Relaxed structures from a DFT study of the etch step (*N)2SiF2 + H2O(g) → (*N)SiF2(OH) + *NH (H2O breaking the Si-N back bond; once the site has reacted with 1 HF) on amorphous Si3N4 with 4.3 NH2 and 4.3 NH per nm²

They can include metastable forms, forms that only their symmetry keeps from distorting, and reference structures, such as a clean host or a free molecule. Many lattices were held, and may come from another functional. Learned potentials proposed many of the starting structures, and made any amorphous part.

A slab (2 F, 27 H, 45 N and 31 Si atoms), relaxed in r2SCAN+rVV10 with the first 39 atoms held:
105
Lattice="10.7284 0 0 0.5929 10.8538 0 0 0 22.5" pbc="T T F"
H 2.188 4.547 6
H 5.754 2.33 6.18
H 10.494 4.261 6.169
H 3.997 7.335 6.398
H 6.981 8.052 6.418
H 3.483 2.948 6.589
H 6.258 10.457 6.727
H 5.228 4.859 6.786
Si 1.007 4.577 6.898
H 1.956 8.568 7.009
H 10.335 1.802 7.179
N 3.734 6.919 7.282
Si 5.192 1.868 7.478
N 3.711 2.662 7.536
N 8.811 6.255 7.483
H 2.967 10.382 7.474
N 5.474 0.144 7.553
H 8.732 0.884 7.606
H 11.187 8.916 7.608
N 0.959 6.191 7.706
Si 7.428 7.49 7.714
N 8.138 0.096 7.828
Si 4.791 5.75 7.882
Si 2.231 7.385 7.867
N 10.335 8.554 8.019
N 1.193 3.546 8.275
Si 10.277 6.88 8.401
N 3.258 10.443 8.433
Si 10.619 2.415 8.501
N 6.178 6.616 8.522
Si 6.697 0.455 8.707
N 6.376 2.136 8.839
Si 2.889 3.427 8.774
Si 9.291 9.658 8.783
Si 8.696 4.95 8.914
N 7.897 8.588 8.904
N 9.094 3.269 8.985
N 3.942 4.813 9.137
N 2.371 7.853 9.543
Si 2.256 0.785 9.64
N 0.539 1.158 9.591
Si 3.501 9.253 9.626
Si 7.46 3.052 9.837
N 9.807 5.971 9.783
N 7.271 4.753 9.862
N 3.065 2.265 9.999
N 4.999 8.619 9.996
Si 6.662 8.907 10.054
Si 6.444 6.206 10.209
N 9.667 10.44 10.302
N 7.119 10.528 10.346
Si 3.943 5.087 10.832
N 3.445 10.546 10.828
Si 10.488 0.306 10.898
Si 2.001 7.06 11.133
N 7.115 7.559 11.077
N 5.034 6.283 11.245
N 2.329 5.322 11.341
Si 10.085 5.767 11.426
N 7.672 2.589 11.487
Si 8.444 10.303 11.511
Si 3.711 2.438 11.58
N 4.696 3.783 11.58
Si 4.712 7.931 11.605
N 0.99 9.808 11.724
N 10.546 4.12 11.782
N 0.414 7.09 11.763
N 4.798 1.257 12.159
N 10.175 1.414 12.168
N 3.061 8.024 12.151
Si 4.512 10.657 12.207
Si 9.314 2.887 12.257
Si 1.445 4.17 12.419
N 9.006 8.863 12.418
H 5.115 4.026 12.475
N 8.753 5.997 12.488
Si 7.964 7.501 12.544
Si 10.695 8.612 12.465
N 5.405 9.232 12.511
Si 6.466 1.773 12.569
N 2.329 2.656 12.634
N 7.362 0.355 12.859
Si 2.212 9.431 12.886
H 10.07 0.921 13.049
H 8.894 5.522 13.371
N 3.231 10.732 13.438
H 5.744 9.061 13.453
H 7.612 0.02 13.775
Si 2.219 1.479 13.888
N 8.963 3.122 13.936
N 0.942 8.819 13.913
N 6.136 2.709 13.983
N 1.317 4.731 14.048
N 7.108 7.563 14.045
H 8.277 3.832 14.151
H 0.876 5.633 14.182
H 5.252 2.477 14.422
H 6.652 6.729 14.391
H 9.798 3.277 14.495
F 0.826 1.517 14.649
H 2.16 4.69 14.608
H 1.082 8.117 14.626
H 6.872 2.717 14.675
H 7.533 8.076 14.804
F 3.259 1.925 15.026

A slab (2 F, 29 H, 45 N, 1 O and 31 Si atoms), relaxed in r2SCAN+rVV10 with the first 39 atoms held:
108
Lattice="10.7284 0 0 0.5929 10.8538 0 0 0 22.5" pbc="T T F"
H 2.188 4.547 6
H 5.754 2.33 6.18
H 10.494 4.261 6.169
H 3.997 7.335 6.398
H 6.981 8.052 6.418
H 3.483 2.948 6.589
H 6.258 10.457 6.727
H 5.228 4.859 6.786
Si 1.007 4.577 6.898
H 1.956 8.568 7.009
H 10.335 1.802 7.179
N 3.734 6.919 7.282
Si 5.192 1.868 7.478
N 3.711 2.662 7.536
N 8.811 6.255 7.483
H 2.967 10.382 7.474
N 5.474 0.144 7.553
H 8.732 0.884 7.606
H 11.187 8.916 7.608
N 0.959 6.191 7.706
Si 7.428 7.49 7.714
N 8.138 0.096 7.828
Si 4.791 5.75 7.882
Si 2.231 7.385 7.867
N 10.335 8.554 8.019
N 1.193 3.546 8.275
Si 10.277 6.88 8.401
N 3.258 10.443 8.433
Si 10.619 2.415 8.501
N 6.178 6.616 8.522
Si 6.697 0.455 8.707
N 6.376 2.136 8.839
Si 2.889 3.427 8.774
Si 9.291 9.658 8.783
Si 8.696 4.95 8.914
N 7.897 8.588 8.904
N 9.094 3.269 8.985
N 3.942 4.813 9.137
N 2.371 7.853 9.543
Si 2.252 0.786 9.633
N 0.537 1.15 9.578
Si 3.497 9.253 9.629
Si 7.469 3.049 9.832
N 9.809 5.969 9.785
N 7.272 4.75 9.865
N 3.058 2.263 10.001
N 4.998 8.633 10.006
Si 6.665 8.905 10.052
Si 6.446 6.207 10.211
N 9.66 10.445 10.304
N 7.113 10.529 10.347
Si 3.936 5.09 10.829
N 3.432 10.553 10.831
Si 10.492 0.293 10.885
Si 1.99 7.066 11.137
N 7.102 7.566 11.078
N 5.03 6.281 11.238
N 2.321 5.326 11.344
Si 10.06 5.777 11.441
N 7.705 2.562 11.472
Si 8.438 10.326 11.517
Si 3.709 2.441 11.581
N 4.688 3.783 11.558
Si 4.725 7.926 11.609
N 0.988 9.796 11.715
N 10.536 4.13 11.801
N 0.399 7.098 11.768
N 4.795 1.262 12.185
N 10.201 1.402 12.151
N 3.065 8.022 12.154
Si 4.517 10.657 12.188
Si 9.344 2.877 12.258
H 5.135 3.995 12.449
Si 1.442 4.183 12.423
N 8.975 8.873 12.417
Si 6.471 1.801 12.548
N 8.734 6.004 12.495
Si 10.67 8.618 12.473
N 5.411 9.234 12.523
N 2.329 2.665 12.642
Si 7.936 7.5 12.57
N 7.411 0.416 12.886
Si 2.206 9.421 12.88
H 10.128 0.913 13.037
H 8.701 5.381 13.296
H 5.592 9.107 13.512
N 3.242 10.721 13.45
H 7.858 10.709 13.716
Si 2.224 1.484 13.884
N 6.175 2.862 13.859
N 9.06 3.248 13.931
N 0.929 8.836 13.913
N 1.301 4.748 14.051
N 7.124 7.473 14.072
H 0.845 5.646 14.169
H 6.93 3.405 14.256
H 9.928 3.577 14.356
H 6.692 6.631 14.42
H 8.718 2.478 14.495
H 5.426 2.653 14.504
H 2.143 4.73 14.613
F 0.846 1.507 14.668
H 1.042 8.157 14.653
H 6.943 8.264 14.67
F 3.282 1.893 15.027
H 4.606 10.316 14.984
O 5.463 10.073 15.382
H 5.586 10.715 16.087

A slab (2 F, 29 H, 45 N, 1 O and 31 Si atoms), relaxed in r2SCAN+rVV10 with the first 39 atoms held:
108
Lattice="10.7284 0 0 0.5929 10.8538 0 0 0 22.5" pbc="T T F"
H 2.188 4.547 6
H 5.754 2.33 6.18
H 10.494 4.261 6.169
H 3.997 7.335 6.398
H 6.981 8.052 6.418
H 3.483 2.948 6.589
H 6.258 10.457 6.727
H 5.228 4.859 6.786
Si 1.007 4.577 6.898
H 1.956 8.568 7.009
H 10.335 1.802 7.179
N 3.734 6.919 7.282
Si 5.192 1.868 7.478
N 3.711 2.662 7.536
N 8.811 6.255 7.483
H 2.967 10.382 7.474
N 5.474 0.144 7.553
H 8.732 0.884 7.606
H 11.187 8.916 7.608
N 0.959 6.191 7.706
Si 7.428 7.49 7.714
N 8.138 0.096 7.828
Si 4.791 5.75 7.882
Si 2.231 7.385 7.867
N 10.335 8.554 8.019
N 1.193 3.546 8.275
Si 10.277 6.88 8.401
N 3.258 10.443 8.433
Si 10.619 2.415 8.501
N 6.178 6.616 8.522
Si 6.697 0.455 8.707
N 6.376 2.136 8.839
Si 2.889 3.427 8.774
Si 9.291 9.658 8.783
Si 8.696 4.95 8.914
N 7.897 8.588 8.904
N 9.094 3.269 8.985
N 3.942 4.813 9.137
N 2.371 7.853 9.543
Si 2.249 0.79 9.64
N 0.533 1.144 9.57
Si 3.493 9.248 9.624
Si 7.464 3.053 9.826
N 9.807 5.974 9.787
N 7.272 4.755 9.861
N 3.055 2.263 10.005
N 4.997 8.628 9.981
Si 6.66 8.915 10.045
Si 6.444 6.204 10.209
N 9.649 10.433 10.295
N 7.108 10.534 10.35
Si 3.927 5.076 10.832
Si 10.456 0.316 10.872
N 3.426 10.545 10.855
Si 1.998 7.038 11.119
N 7.079 7.581 11.096
N 5.032 6.268 11.235
N 2.307 5.308 11.322
Si 10.084 5.777 11.442
N 7.683 2.588 11.463
Si 8.437 10.328 11.525
Si 3.644 2.439 11.627
N 4.645 3.776 11.594
Si 4.74 7.918 11.585
N 1 9.839 11.699
N 10.531 4.128 11.794
N 0.416 7.113 11.754
N 10.038 1.375 12.132
N 3.078 8.009 12.12
Si 4.587 10.667 12.146
N 4.804 1.28 12.155
Si 9.302 2.902 12.246
Si 1.44 4.123 12.426
N 9.019 8.882 12.417
Si 6.455 1.816 12.535
H 5.086 3.995 12.484
N 8.773 6.035 12.509
Si 7.974 7.52 12.547
Si 10.706 8.634 12.456
N 5.386 9.224 12.517
N 2.255 2.578 12.645
Si 2.237 9.416 12.792
N 7.268 0.345 12.865
H 10.539 1.164 12.984
H 8.661 5.355 13.256
H 5.933 9.07 13.364
N 3.307 10.726 13.467
H 7.707 0.161 13.755
N 6.234 2.848 13.866
N 9.026 3.359 13.899
N 0.998 8.841 13.884
N 1.336 4.77 14.029
N 7.091 7.64 14.036
H 0.958 5.707 14.105
Si 2.252 1.61 14.241
H 6.926 3.521 14.155
H 9.908 3.66 14.312
H 6.55 6.833 14.324
H 3.686 10.351 14.344
F 0.653 1.876 14.447
H 5.441 2.744 14.481
H 8.624 2.657 14.51
H 2.171 4.7 14.599
H 1.159 8.101 14.556
F 3.547 2.478 14.748
H 7.639 7.968 14.822
O 2.316 0.811 15.757
H 1.473 0.413 15.992

A slab (2 F, 29 H, 45 N, 1 O and 31 Si atoms), relaxed in r2SCAN+rVV10 with the first 39 atoms held:
108
Lattice="10.7284 0 0 0.5929 10.8538 0 0 0 22.5" pbc="T T F"
H 2.188 4.547 6
H 5.754 2.33 6.18
H 10.494 4.261 6.169
H 3.997 7.335 6.398
H 6.981 8.052 6.418
H 3.483 2.948 6.589
H 6.258 10.457 6.727
H 5.228 4.859 6.786
Si 1.007 4.577 6.898
H 1.956 8.568 7.009
H 10.335 1.802 7.179
N 3.734 6.919 7.282
Si 5.192 1.868 7.478
N 3.711 2.662 7.536
N 8.811 6.255 7.483
H 2.967 10.382 7.474
N 5.474 0.144 7.553
H 8.732 0.884 7.606
H 11.187 8.916 7.608
N 0.959 6.191 7.706
Si 7.428 7.49 7.714
N 8.138 0.096 7.828
Si 4.791 5.75 7.882
Si 2.231 7.385 7.867
N 10.335 8.554 8.019
N 1.193 3.546 8.275
Si 10.277 6.88 8.401
N 3.258 10.443 8.433
Si 10.619 2.415 8.501
N 6.178 6.616 8.522
Si 6.697 0.455 8.707
N 6.376 2.136 8.839
Si 2.889 3.427 8.774
Si 9.291 9.658 8.783
Si 8.696 4.95 8.914
N 7.897 8.588 8.904
N 9.094 3.269 8.985
N 3.942 4.813 9.137
N 2.371 7.853 9.543
N 0.527 1.129 9.572
Si 3.491 9.257 9.63
Si 2.245 0.791 9.655
Si 7.47 3.043 9.833
N 9.798 5.964 9.772
N 7.279 4.744 9.873
N 4.992 8.62 9.968
N 2.999 2.294 10.069
Si 6.661 8.909 10.061
Si 6.457 6.197 10.2
N 9.675 10.423 10.321
N 7.121 10.534 10.342
Si 3.952 5.08 10.82
Si 10.504 0.282 10.909
N 3.41 10.549 10.866
Si 1.977 7.063 11.076
N 7.131 7.545 11.058
N 5.052 6.267 11.235
N 2.32 5.352 11.263
Si 10.045 5.794 11.422
N 7.702 2.549 11.472
N 4.714 3.771 11.543
Si 8.439 10.329 11.525
Si 4.71 7.909 11.564
Si 3.662 2.475 11.671
N 11.107 7.13 11.662
N 10.507 4.139 11.769
N 1 9.806 11.784
N 3.062 7.947 12.12
N 4.741 1.254 12.221
N 10.208 1.408 12.155
Si 9.341 2.869 12.248
Si 4.512 10.615 12.219
H 5.137 4.016 12.438
Si 1.403 4.335 12.363
N 8.975 8.878 12.443
N 5.478 9.205 12.422
Si 10.664 8.598 12.462
Si 6.435 1.797 12.55
N 8.799 6.055 12.559
Si 7.937 7.511 12.551
N 2.383 2.952 12.798
N 7.363 0.401 12.879
Si 2.206 9.285 12.898
H 10.44 1.035 13.068
H 8.602 5.316 13.227
H 5.847 9.013 13.355
N 3.352 10.39 13.554
H 7.924 10.74 13.748
N 6.161 2.848 13.868
N 9.044 3.26 13.916
N 1.174 5.11 13.892
N 0.924 8.682 13.913
N 7.009 7.577 14.027
H 11.002 5.533 14.072
H 6.882 3.45 14.234
H 6.401 6.783 14.205
H 1.915 5.68 14.275
H 3.798 9.924 14.347
H 9.913 3.48 14.398
H 8.583 2.531 14.45
H 5.447 2.594 14.541
Si 2.54 2.876 14.512
H 1.033 7.902 14.548
H 3.18 0.854 14.584
H 7.581 7.725 14.851
O 3.504 1.68 15.01
F 1.13 2.634 15.215
F 3.282 4.132 15.162

A slab (2 F, 29 H, 45 N, 1 O and 31 Si atoms), relaxed in r2SCAN+rVV10 with the first 39 atoms held:
108
Lattice="10.7284 0 0 0.5929 10.8538 0 0 0 22.5" pbc="T T F"
H 2.188 4.547 6
H 5.754 2.33 6.18
H 10.494 4.261 6.169
H 3.997 7.335 6.398
H 6.981 8.052 6.418
H 3.483 2.948 6.589
H 6.258 10.457 6.727
H 5.228 4.859 6.786
Si 1.007 4.577 6.898
H 1.956 8.568 7.009
H 10.335 1.802 7.179
N 3.734 6.919 7.282
Si 5.192 1.868 7.478
N 3.711 2.662 7.536
N 8.811 6.255 7.483
H 2.967 10.382 7.474
N 5.474 0.144 7.553
H 8.732 0.884 7.606
H 11.187 8.916 7.608
N 0.959 6.191 7.706
Si 7.428 7.49 7.714
N 8.138 0.096 7.828
Si 4.791 5.75 7.882
Si 2.231 7.385 7.867
N 10.335 8.554 8.019
N 1.193 3.546 8.275
Si 10.277 6.88 8.401
N 3.258 10.443 8.433
Si 10.619 2.415 8.501
N 6.178 6.616 8.522
Si 6.697 0.455 8.707
N 6.376 2.136 8.839
Si 2.889 3.427 8.774
Si 9.291 9.658 8.783
Si 8.696 4.95 8.914
N 7.897 8.588 8.904
N 9.094 3.269 8.985
N 3.942 4.813 9.137
N 2.371 7.853 9.543
Si 2.253 0.782 9.641
N 0.537 1.155 9.587
Si 3.503 9.252 9.625
Si 7.467 3.052 9.834
N 9.81 5.968 9.785
N 7.272 4.754 9.862
N 3.06 2.26 9.999
N 4.999 8.618 9.992
Si 6.661 8.909 10.055
Si 6.446 6.208 10.211
N 9.661 10.438 10.3
N 7.113 10.531 10.348
Si 3.946 5.083 10.831
N 3.444 10.543 10.831
Si 10.483 0.299 10.888
Si 2.005 7.052 11.127
N 7.102 7.567 11.087
N 5.034 6.279 11.245
N 2.332 5.316 11.346
Si 10.072 5.764 11.436
N 7.701 2.588 11.478
Si 8.436 10.311 11.517
Si 3.716 2.438 11.576
N 4.704 3.775 11.55
Si 4.721 7.928 11.604
N 0.99 9.802 11.714
N 10.543 4.119 11.794
N 0.418 7.081 11.756
N 3.062 8.02 12.148
N 4.799 1.259 12.179
N 10.177 1.393 12.164
Si 4.519 10.655 12.209
Si 9.338 2.879 12.255
H 5.141 3.98 12.448
Si 1.448 4.172 12.423
Si 10.694 8.6 12.432
N 9.013 8.86 12.4
Si 6.474 1.786 12.545
N 8.76 6.008 12.505
N 5.399 9.23 12.514
N 2.341 2.667 12.642
Si 7.965 7.504 12.556
N 7.338 0.352 12.867
Si 2.222 9.433 12.862
H 10.079 0.905 13.052
H 8.678 5.35 13.274
H 5.78 9.063 13.441
N 3.227 10.734 13.436
H 7.786 0.151 13.757
Si 2.271 1.49 13.896
N 6.193 2.84 13.863
N 9.061 3.263 13.929
N 0.942 8.809 13.906
N 1.281 4.729 14.051
N 7.116 7.608 14.057
H 6.931 3.422 14.234
H 0.762 5.588 14.185
H 9.941 3.551 14.357
H 8.668 2.517 14.495
H 5.477 2.602 14.536
H 6.725 6.769 14.462
H 2.113 4.745 14.628
H 1.114 8.049 14.554
F 0.906 1.551 14.713
H 7.554 8.173 14.774
H 10.555 10.046 14.761
F 3.351 1.915 15.002
O 9.912 10.721 15.089
H 9.881 0.506 15.54

A slab (2 F, 29 H, 45 N, 1 O and 31 Si atoms), relaxed in r2SCAN+rVV10 with the first 39 atoms held:
108
Lattice="10.7284 0 0 0.5929 10.8538 0 0 0 22.5" pbc="T T F"
H 2.188 4.547 6
H 5.754 2.33 6.18
H 10.494 4.261 6.169
H 3.997 7.335 6.398
H 6.981 8.052 6.418
H 3.483 2.948 6.589
H 6.258 10.457 6.727
H 5.228 4.859 6.786
Si 1.007 4.577 6.898
H 1.956 8.568 7.009
H 10.335 1.802 7.179
N 3.734 6.919 7.282
Si 5.192 1.868 7.478
N 3.711 2.662 7.536
N 8.811 6.255 7.483
H 2.967 10.382 7.474
N 5.474 0.144 7.553
H 8.732 0.884 7.606
H 11.187 8.916 7.608
N 0.959 6.191 7.706
Si 7.428 7.49 7.714
N 8.138 0.096 7.828
Si 4.791 5.75 7.882
Si 2.231 7.385 7.867
N 10.335 8.554 8.019
N 1.193 3.546 8.275
Si 10.277 6.88 8.401
N 3.258 10.443 8.433
Si 10.619 2.415 8.501
N 6.178 6.616 8.522
Si 6.697 0.455 8.707
N 6.376 2.136 8.839
Si 2.889 3.427 8.774
Si 9.291 9.658 8.783
Si 8.696 4.95 8.914
N 7.897 8.588 8.904
N 9.094 3.269 8.985
N 3.942 4.813 9.137
N 2.371 7.853 9.543
Si 2.256 0.784 9.639
N 0.539 1.15 9.576
Si 3.5 9.254 9.622
Si 7.468 3.048 9.833
N 9.806 5.971 9.787
N 7.275 4.752 9.874
N 3.057 2.263 10.003
N 4.999 8.624 9.98
Si 6.662 8.915 10.052
Si 6.442 6.207 10.209
N 9.663 10.447 10.3
N 7.118 10.534 10.346
Si 3.936 5.087 10.826
N 3.447 10.545 10.828
Si 10.498 0.289 10.882
Si 1.997 7.065 11.131
N 7.079 7.574 11.094
N 5.026 6.282 11.234
N 2.329 5.326 11.356
Si 10.07 5.778 11.444
N 7.703 2.556 11.471
N 4.693 3.778 11.543
Si 8.446 10.33 11.515
Si 3.704 2.443 11.586
Si 4.734 7.939 11.589
N 0.998 9.788 11.701
N 10.531 4.125 11.793
N 0.409 7.098 11.752
N 10.199 1.393 12.15
N 4.792 1.265 12.192
N 3.072 8.012 12.164
Si 4.505 10.663 12.215
Si 9.345 2.868 12.256
H 5.195 3.959 12.412
Si 1.434 4.181 12.435
N 8.995 8.872 12.405
Si 6.467 1.799 12.549
N 8.782 6.047 12.536
Si 10.686 8.613 12.459
N 5.399 9.244 12.51
Si 7.939 7.517 12.565
N 2.333 2.678 12.65
N 7.403 0.409 12.887
Si 2.208 9.437 12.884
H 10.159 0.916 13.044
H 8.609 5.342 13.246
H 5.814 9.076 13.427
N 3.219 10.743 13.433
H 3.702 6.636 13.741
H 7.9 10.706 13.725
N 6.162 2.889 13.843
Si 2.237 1.494 13.904
N 9.049 3.249 13.923
H 4.472 5.327 13.939
N 0.935 8.831 13.903
N 7.037 7.633 14.034
N 1.254 4.751 14.052
H 6.924 3.422 14.242
H 0.684 5.581 14.174
H 6.238 7.024 14.205
H 9.915 3.566 14.36
O 4.259 6.157 14.383
H 8.679 2.493 14.489
H 5.447 2.641 14.515
H 2.086 4.838 14.626
H 1.056 8.159 14.648
F 0.851 1.529 14.676
H 7.596 7.694 14.876
F 3.302 1.922 15.02

A slab (2 F, 29 H, 45 N, 1 O and 31 Si atoms), relaxed in r2SCAN+rVV10 with the first 39 atoms held:
108
Lattice="10.7284 0 0 0.5929 10.8538 0 0 0 22.5" pbc="T T F"
H 2.188 4.547 6
H 5.754 2.33 6.18
H 10.494 4.261 6.169
H 3.997 7.335 6.398
H 6.981 8.052 6.418
H 3.483 2.948 6.589
H 6.258 10.457 6.727
H 5.228 4.859 6.786
Si 1.007 4.577 6.898
H 1.956 8.568 7.009
H 10.335 1.802 7.179
N 3.734 6.919 7.282
Si 5.192 1.868 7.478
N 3.711 2.662 7.536
N 8.811 6.255 7.483
H 2.967 10.382 7.474
N 5.474 0.144 7.553
H 8.732 0.884 7.606
H 11.187 8.916 7.608
N 0.959 6.191 7.706
Si 7.428 7.49 7.714
N 8.138 0.096 7.828
Si 4.791 5.75 7.882
Si 2.231 7.385 7.867
N 10.335 8.554 8.019
N 1.193 3.546 8.275
Si 10.277 6.88 8.401
N 3.258 10.443 8.433
Si 10.619 2.415 8.501
N 6.178 6.616 8.522
Si 6.697 0.455 8.707
N 6.376 2.136 8.839
Si 2.889 3.427 8.774
Si 9.291 9.658 8.783
Si 8.696 4.95 8.914
N 7.897 8.588 8.904
N 9.094 3.269 8.985
N 3.942 4.813 9.137
N 2.371 7.853 9.543
Si 2.257 0.787 9.635
N 0.543 1.156 9.58
Si 3.496 9.254 9.634
Si 7.466 3.05 9.833
N 9.806 5.971 9.787
N 7.272 4.752 9.867
N 3.064 2.266 10.002
N 4.998 8.635 10.017
Si 6.662 8.906 10.05
Si 6.44 6.208 10.212
N 7.115 10.529 10.342
N 9.666 10.456 10.293
Si 3.931 5.09 10.827
N 3.436 10.554 10.831
Si 10.497 0.298 10.884
Si 1.993 7.066 11.137
N 7.089 7.569 11.083
N 5.025 6.279 11.238
N 2.32 5.323 11.346
Si 10.059 5.781 11.444
N 7.691 2.568 11.477
Si 8.447 10.326 11.501
Si 3.707 2.44 11.584
N 4.692 3.783 11.565
Si 4.73 7.926 11.623
N 0.988 9.795 11.707
N 10.526 4.13 11.8
N 0.403 7.097 11.764
N 4.791 1.258 12.178
N 10.199 1.406 12.151
N 3.064 8.024 12.154
Si 4.507 10.655 12.204
Si 9.334 2.877 12.257
H 5.121 4.046 12.445
Si 1.434 4.181 12.424
N 8.981 8.869 12.386
Si 6.467 1.778 12.547
N 8.748 6.023 12.519
Si 10.672 8.618 12.463
N 5.407 9.234 12.546
N 2.328 2.67 12.643
Si 7.932 7.509 12.566
N 7.43 0.41 12.871
Si 2.201 9.424 12.881
H 10.098 0.908 13.03
H 8.65 5.334 13.259
N 3.225 10.728 13.442
H 5.532 9.114 13.545
H 7.848 10.686 13.684
Si 2.209 1.48 13.882
N 9.024 3.265 13.922
N 0.924 8.834 13.906
N 6.183 2.686 13.983
N 1.278 4.739 14.052
N 7.059 7.502 14.052
H 0.784 5.614 14.182
H 5.238 2.816 14.318
H 6.823 3.405 14.29
H 9.892 3.558 14.369
H 8.623 2.522 14.485
H 2.109 4.736 14.63
H 7.172 6.687 14.637
H 1.039 8.154 14.645
H 7.047 8.333 14.631
F 0.83 1.516 14.661
F 3.269 1.907 15.018
H 5.811 0.753 15.155
O 6.102 10.692 15.277
H 5.147 10.788 15.373

A slab (2 F, 29 H, 45 N, 1 O and 31 Si atoms), relaxed in r2SCAN+rVV10 with the first 39 atoms held:
108
Lattice="10.7284 0 0 0.5929 10.8538 0 0 0 22.5" pbc="T T F"
H 2.188 4.547 6
H 5.754 2.33 6.18
H 10.494 4.261 6.169
H 3.997 7.335 6.398
H 6.981 8.052 6.418
H 3.483 2.948 6.589
H 6.258 10.457 6.727
H 5.228 4.859 6.786
Si 1.007 4.577 6.898
H 1.956 8.568 7.009
H 10.335 1.802 7.179
N 3.734 6.919 7.282
Si 5.192 1.868 7.478
N 3.711 2.662 7.536
N 8.811 6.255 7.483
H 2.967 10.382 7.474
N 5.474 0.144 7.553
H 8.732 0.884 7.606
H 11.187 8.916 7.608
N 0.959 6.191 7.706
Si 7.428 7.49 7.714
N 8.138 0.096 7.828
Si 4.791 5.75 7.882
Si 2.231 7.385 7.867
N 10.335 8.554 8.019
N 1.193 3.546 8.275
Si 10.277 6.88 8.401
N 3.258 10.443 8.433
Si 10.619 2.415 8.501
N 6.178 6.616 8.522
Si 6.697 0.455 8.707
N 6.376 2.136 8.839
Si 2.889 3.427 8.774
Si 9.291 9.658 8.783
Si 8.696 4.95 8.914
N 7.897 8.588 8.904
N 9.094 3.269 8.985
N 3.942 4.813 9.137
N 2.371 7.853 9.543
Si 2.254 0.782 9.641
N 0.537 1.154 9.586
Si 3.503 9.252 9.625
Si 7.467 3.052 9.834
N 9.81 5.968 9.785
N 7.272 4.754 9.862
N 3.06 2.26 9.999
N 4.999 8.618 9.993
Si 6.661 8.909 10.055
Si 6.446 6.208 10.211
N 9.66 10.438 10.3
N 7.113 10.531 10.348
Si 3.946 5.083 10.831
N 3.445 10.544 10.831
Si 10.482 0.299 10.887
Si 2.005 7.053 11.127
N 7.102 7.567 11.086
N 5.033 6.28 11.245
N 2.332 5.317 11.347
Si 10.071 5.764 11.436
N 7.7 2.586 11.477
Si 8.436 10.311 11.518
Si 3.715 2.438 11.577
N 4.702 3.776 11.552
Si 4.721 7.929 11.605
N 0.99 9.802 11.713
N 10.541 4.119 11.795
N 0.417 7.081 11.757
N 3.061 8.019 12.149
N 4.798 1.259 12.179
N 10.176 1.393 12.163
Si 4.518 10.656 12.209
Si 9.337 2.878 12.255
H 5.141 3.981 12.449
Si 1.447 4.172 12.423
Si 10.693 8.601 12.432
N 9.012 8.86 12.399
Si 6.473 1.785 12.545
N 8.759 6.008 12.505
N 5.4 9.231 12.514
N 2.339 2.666 12.642
Si 7.964 7.504 12.556
N 7.338 0.352 12.868
Si 2.222 9.433 12.861
H 10.092 0.908 13.053
H 8.679 5.352 13.276
H 5.775 9.063 13.442
N 3.227 10.733 13.436
H 7.787 0.148 13.757
Si 2.266 1.488 13.895
N 6.192 2.839 13.864
N 9.06 3.261 13.929
N 0.94 8.813 13.907
N 1.283 4.731 14.051
N 7.117 7.608 14.058
H 6.934 3.412 14.239
H 0.776 5.598 14.184
H 9.939 3.558 14.354
H 8.682 2.507 14.495
H 5.475 2.599 14.535
H 6.739 6.767 14.47
H 2.116 4.736 14.627
H 1.112 8.053 14.555
F 0.897 1.542 14.707
H 7.552 8.185 14.767
H 10.555 10.045 14.765
F 3.337 1.916 15.007
O 9.9 10.703 15.103
H 9.852 0.48 15.584

A slab (2 F, 29 H, 45 N, 1 O and 31 Si atoms), relaxed in r2SCAN+rVV10 with the first 39 atoms held:
108
Lattice="10.7284 0 0 0.5929 10.8538 0 0 0 22.5" pbc="T T F"
H 2.188 4.547 6
H 5.754 2.33 6.18
H 10.494 4.261 6.169
H 3.997 7.335 6.398
H 6.981 8.052 6.418
H 3.483 2.948 6.589
H 6.258 10.457 6.727
H 5.228 4.859 6.786
Si 1.007 4.577 6.898
H 1.956 8.568 7.009
H 10.335 1.802 7.179
N 3.734 6.919 7.282
Si 5.192 1.868 7.478
N 3.711 2.662 7.536
N 8.811 6.255 7.483
H 2.967 10.382 7.474
N 5.474 0.144 7.553
H 8.732 0.884 7.606
H 11.187 8.916 7.608
N 0.959 6.191 7.706
Si 7.428 7.49 7.714
N 8.138 0.096 7.828
Si 4.791 5.75 7.882
Si 2.231 7.385 7.867
N 10.335 8.554 8.019
N 1.193 3.546 8.275
Si 10.277 6.88 8.401
N 3.258 10.443 8.433
Si 10.619 2.415 8.501
N 6.178 6.616 8.522
Si 6.697 0.455 8.707
N 6.376 2.136 8.839
Si 2.889 3.427 8.774
Si 9.291 9.658 8.783
Si 8.696 4.95 8.914
N 7.897 8.588 8.904
N 9.094 3.269 8.985
N 3.942 4.813 9.137
N 2.371 7.853 9.543
Si 2.257 0.785 9.633
N 0.538 1.148 9.59
Si 3.489 9.257 9.634
Si 7.472 3.045 9.831
N 9.797 5.977 9.781
N 7.271 4.744 9.865
N 3.078 2.247 9.991
N 4.99 8.629 9.988
Si 6.658 8.906 10.055
Si 6.447 6.2 10.206
N 9.666 10.438 10.32
N 7.113 10.532 10.343
Si 3.917 5.1 10.827
Si 10.504 0.279 10.904
N 3.409 10.553 10.854
Si 1.965 7.083 11.106
N 7.115 7.555 11.063
N 5.035 6.275 11.233
N 2.289 5.369 11.275
Si 10.027 5.795 11.436
N 7.7 2.558 11.475
Si 8.427 10.331 11.521
Si 3.647 2.438 11.611
N 4.601 3.797 11.625
Si 4.708 7.919 11.59
N 11.103 7.111 11.748
N 10.502 4.156 11.786
N 0.989 9.791 11.767
N 3.053 7.987 12.138
N 4.748 1.262 12.222
N 10.243 1.423 12.168
Si 4.496 10.633 12.217
Si 9.339 2.89 12.259
Si 1.414 4.293 12.383
N 8.958 8.883 12.443
H 1.472 2.043 12.474
H 5.081 4.005 12.498
N 8.721 6.023 12.511
Si 10.651 8.612 12.491
N 5.448 9.222 12.466
Si 6.439 1.808 12.554
N 2.214 2.754 12.559
Si 7.916 7.51 12.563
N 7.395 0.427 12.885
Si 2.204 9.337 12.923
H 10.151 0.926 13.05
H 8.692 5.392 13.305
H 5.674 9.036 13.441
N 3.303 10.508 13.52
H 7.866 10.727 13.723
N 6.157 2.877 13.861
N 9.07 3.26 13.933
N 0.907 8.773 13.935
N 1.315 4.893 14
N 7.029 7.549 14.045
H 1.092 5.875 14.112
H 2.657 2.328 14.212
H 6.92 3.413 14.251
H 9.911 3.654 14.354
H 6.645 6.683 14.398
H 8.712 2.522 14.528
H 5.437 2.642 14.533
H 2.067 4.643 14.63
H 0.987 8.127 14.708
H 7.41 8.094 14.806
Si 3.035 0.318 15.038
O 2.956 1.924 15.076
F 5.115 10.762 15.46
F 2.704 10.535 16.152
